Relaxed surfaces of LiCa3Te4 (Pm-3m)

Miller indices refer to the conventional cell with roughly a = 6.3 Å. A slab's termination, or an adsorbate's site, needn't be the most stable one. Unless it was free, the lattice is the bulk crystal's, which may come from another functional.

A (100) slab (6 Ca, 2 Li and 8 Te atoms, net moment 1.2 μB), relaxed in r2SCAN+rVV10 with the first 8 atoms held:
16
Lattice="6.2769 0 0 0 6.2769 0 0 0 24.4354" pbc="T T F"
Te 0 0 10.648
Ca 3.138 0 10.648
Ca 0 3.138 10.648
Te 3.138 3.138 10.648
Li 0 0 13.787
Te 3.138 0 13.787
Te 0 3.138 13.787
Ca 3.138 3.138 13.787
Te 3.138 0 7.466
Te 0 3.138 7.466
Ca 3.138 3.138 7.541
Li 0 0 7.796
Ca 3.138 0 16.846
Ca 0 3.138 16.846
Te 0 0 16.991
Te 3.138 3.138 17.042

A (110) slab (18 Ca, 6 Li and 24 Te atoms), relaxed in r2SCAN+rVV10 with the first 16 atoms held:
48
Lattice="10.872 0 0 3.624 10.2502 0 0 0 26.1162" pbc="T T F"
Li 0 0 11.948
Te 5.436 0 11.948
Ca 3.624 2.563 11.948
Te 9.06 2.563 11.948
Te 1.812 5.125 11.948
Li 7.248 5.125 11.948
Te 5.436 7.688 11.948
Ca 10.872 7.688 11.948
Te 1.812 1.281 14.168
Ca 7.248 1.281 14.168
Te 5.436 3.844 14.168
Ca 10.872 3.844 14.168
Ca 3.624 6.406 14.168
Te 9.06 6.406 14.168
Ca 7.248 8.969 14.168
Te 12.684 8.969 14.168
Te 2.461 5.603 6.945
Te 4.791 7.194 6.987
Te 9.079 2.559 7.345
Te 8.733 7.834 7.367
Ca 7.224 5.022 7.563
Ca 14.348 10.232 7.619
Li 3.442 3.238 8.023
Li 11.412 7.316 7.958
Te 2.034 1.283 9.272
Te 5.462 3.816 9.664
Te 9.112 6.305 9.707
Te 12.632 8.965 9.685
Ca 7.367 1.364 9.781
Ca 10.876 3.584 9.755
Ca 3.661 6.422 9.87
Ca 7.184 8.946 9.914
Ca 7.241 5.12 16.245
Li 3.339 2.356 16.262
Li 11.236 7.945 16.329
Te 9.059 2.565 16.416
Te 5.437 7.687 16.414
Ca 0.005 0.005 16.481
Te 12.664 5.157 16.452
Te 9.08 10.222 16.452
Ca 7.314 1.18 18.442
Ca 10.948 3.75 18.438
Ca 3.551 6.503 18.442
Ca 7.183 9.074 18.438
Te 1.941 1.374 18.747
Te 12.616 8.921 18.79
Te 6.094 4.307 19.159
Te 8.391 5.942 19.155

A (210) slab (24 Ca, 8 Li and 32 Te atoms, net moment 0.8 μB), relaxed in r2SCAN+rVV10 with the first 24 atoms held:
64
Lattice="12.5539 0 0 0 14.0357 0 0 0 26.2485" pbc="T T F"
Te 0 4.211 11.721
Ca 3.138 4.211 11.721
Te 6.277 4.211 11.721
Ca 9.415 4.211 11.721
Li 0 11.229 11.721
Te 3.138 11.229 11.721
Li 6.277 11.229 11.721
Te 9.415 11.229 11.721
Ca 0 1.404 13.124
Te 3.138 1.404 13.124
Ca 6.277 1.404 13.124
Te 9.415 1.404 13.124
Te 0 8.421 13.124
Ca 3.138 8.421 13.124
Te 6.277 8.421 13.124
Ca 9.415 8.421 13.124
Li 0 5.614 14.528
Te 3.138 5.614 14.528
Li 6.277 5.614 14.528
Te 9.415 5.614 14.528
Te 0 12.632 14.528
Ca 3.138 12.632 14.528
Te 6.277 12.632 14.528
Ca 9.415 12.632 14.528
Te 3.004 12.392 7.312
Te 9.343 12.716 7.4
Ca 6.162 12.523 7.613
Ca 12.472 12.435 7.718
Te 5.06 1.514 8.425
Te 9.55 2.858 8.71
Te 12.488 9.643 8.754
Te 6.245 9.734 8.771
Ca 3.091 9.782 9.011
Ca 9.36 9.885 8.977
Li 7.014 3.068 9.399
Li 12.026 2.599 9.611
Te 3.123 6.9 10.211
Te 9.389 6.94 10.194
Ca 3.094 13.796 10.178
Ca 9.53 14.019 10.219
Te 0.065 0.053 10.299
Ca 6.256 7.102 10.415
Ca 12.529 7.063 10.418
Te 6.325 14.014 10.372
Ca 3.16 2.827 15.924
Ca 9.403 2.817 15.924
Ca 6.269 9.827 15.882
Ca 12.547 9.855 15.88
Te 3.126 9.72 16.032
Te 9.409 9.717 16.03
Te 0.002 3.507 16.709
Te 6.276 3.577 16.759
Ca 3.145 6.916 17.153
Ca 9.423 6.913 17.152
Te 3.349 0.142 17.315
Te 9.371 0.111 17.347
Li 6.238 13.302 17.315
Li 12.2 13.267 17.251
Te 0.006 6.216 17.535
Te 6.284 6.307 17.536
Ca 9.361 11.433 18.599
Ca 3.115 11.487 18.566
Te 6.25 10.865 18.82
Te 12.518 10.935 18.811

A (310) slab (18 Ca, 6 Li and 24 Te atoms, net moment 4.2 μB), relaxed in r2SCAN+rVV10 with the first 20 atoms held:
48
Lattice="6.2769 0 0 0 19.8494 0 0 0 28.9146" pbc="T T F"
Te 0 4.962 12.472
Ca 3.138 4.962 12.472
Te 0 14.887 12.472
Ca 3.138 14.887 12.472
Li 0 1.985 13.465
Te 3.138 1.985 13.465
Ca 0 11.91 13.465
Te 3.138 11.91 13.465
Te 0 8.932 14.457
Ca 3.138 8.932 14.457
Te 0 18.857 14.457
Ca 3.138 18.857 14.457
Ca 0 5.955 15.45
Te 3.138 5.955 15.45
Li 0 15.88 15.45
Te 3.138 15.88 15.45
Te 0 2.977 16.442
Ca 3.138 2.977 16.442
Te 0 12.902 16.442
Ca 3.138 12.902 16.442
Te 3.138 19.641 7.596
Li 0 19.4 8.108
Te 0 16.585 8.572
Ca 3.138 16.73 8.582
Te 3.138 13.776 9.49
Li 0 13.782 9.838
Ca 3.138 0.847 10.488
Te 0 1.064 10.512
Te 0 10.865 10.453
Ca 3.138 10.856 10.542
Te 3.138 7.88 11.448
Te 3.138 17.815 11.515
Ca 0 17.874 11.484
Li 0 8.153 11.695
Te 3.138 9.987 17.381
Ca 0 19.826 17.353
Te 3.138 0.069 17.55
Li 0 9.993 17.709
Ca 3.138 16.877 18.343
Te 0 6.917 18.412
Ca 3.138 7.17 18.463
Te 0 16.947 18.503
Ca 0 13.959 19.318
Te 3.138 13.976 19.506
Ca 3.138 10.939 20.324
Te 0 11.105 20.522
Ca 0 8.167 21.167
Te 3.138 8 21.472

A (100) slab (18 Ca, 6 Li and 24 Te atoms, net moment 2.2 μB), relaxed in r2SCAN+rVV10 with the first 24 atoms held:
48
Lattice="8.8769 0 0 4.4385 13.3154 0 0 0 24.4354" pbc="T T F"
Te 0 0 10.648
Te 4.438 0 10.648
Ca 2.219 2.219 10.648
Ca 6.658 2.219 10.648
Te 4.438 4.438 10.648
Te 8.877 4.438 10.648
Ca 2.219 6.658 10.648
Ca 6.658 6.658 10.648
Te 4.438 8.877 10.648
Te 8.877 8.877 10.648
Ca 6.658 11.096 10.648
Ca 11.096 11.096 10.648
Li 0 0 13.787
Ca 4.438 0 13.787
Te 2.219 2.219 13.787
Te 6.658 2.219 13.787
Li 4.438 4.438 13.787
Ca 8.877 4.438 13.787
Te 2.219 6.658 13.787
Te 6.658 6.658 13.787
Ca 4.438 8.877 13.787
Li 8.877 8.877 13.787
Te 6.658 11.096 13.787
Te 11.096 11.096 13.787
Te 6.787 1.913 7.441
Te 2.367 2.659 7.448
Te 6.55 6.531 7.436
Te 11.088 6.725 7.388
Te 6.443 11.302 7.437
Te 10.372 9.409 7.494
Ca 4.166 0.27 7.58
Ca 8.709 4.383 7.566
Ca 4.573 8.801 7.579
Li 0.395 0.511 7.839
Li 4.93 4.079 7.839
Li 7.799 8.912 7.886
Ca 2.223 2.218 16.84
Ca 6.663 2.218 16.84
Ca 2.221 6.659 16.841
Ca 6.668 6.663 16.848
Ca 6.667 11.091 16.844
Ca 11.097 11.093 16.843
Te 4.443 0 17.041
Te 4.447 4.442 16.976
Te 8.881 4.437 17.043
Te 4.442 8.877 17.04
Te 8.881 8.876 17.007
Te 4.444 13.312 16.986
